Relaxed crystal structures

TbTiO3 (Pnma), relaxed in r2SCAN:
{"group": "Pbnm", "cell": {"a": 5.317, "b": 5.722, "c": 7.606}, "sites": [["Tb", "4c", 0.976, 0.075, 0.25], ["Ti", "4b", 0.5, 0, 0], ["O", "4c", 0.12, 0.4594, 0.25], ["O", "8d", 0.6912, 0.3068, 0.056]]}

Tb2Ti2O7 (Fd-3m), relaxed in HSEsol:
{"group": "Fd-3m", "origin": 2, "cell": {"a": 10.023}, "sites": [["Tb", "16c", 0, 0, 0], ["Ti", "16d", 0.5, 0.5, 0.5], ["O", "8a", 0.125, 0.125, 0.125], ["O", "48f", 0.4208, 0.125, 0.125]]}
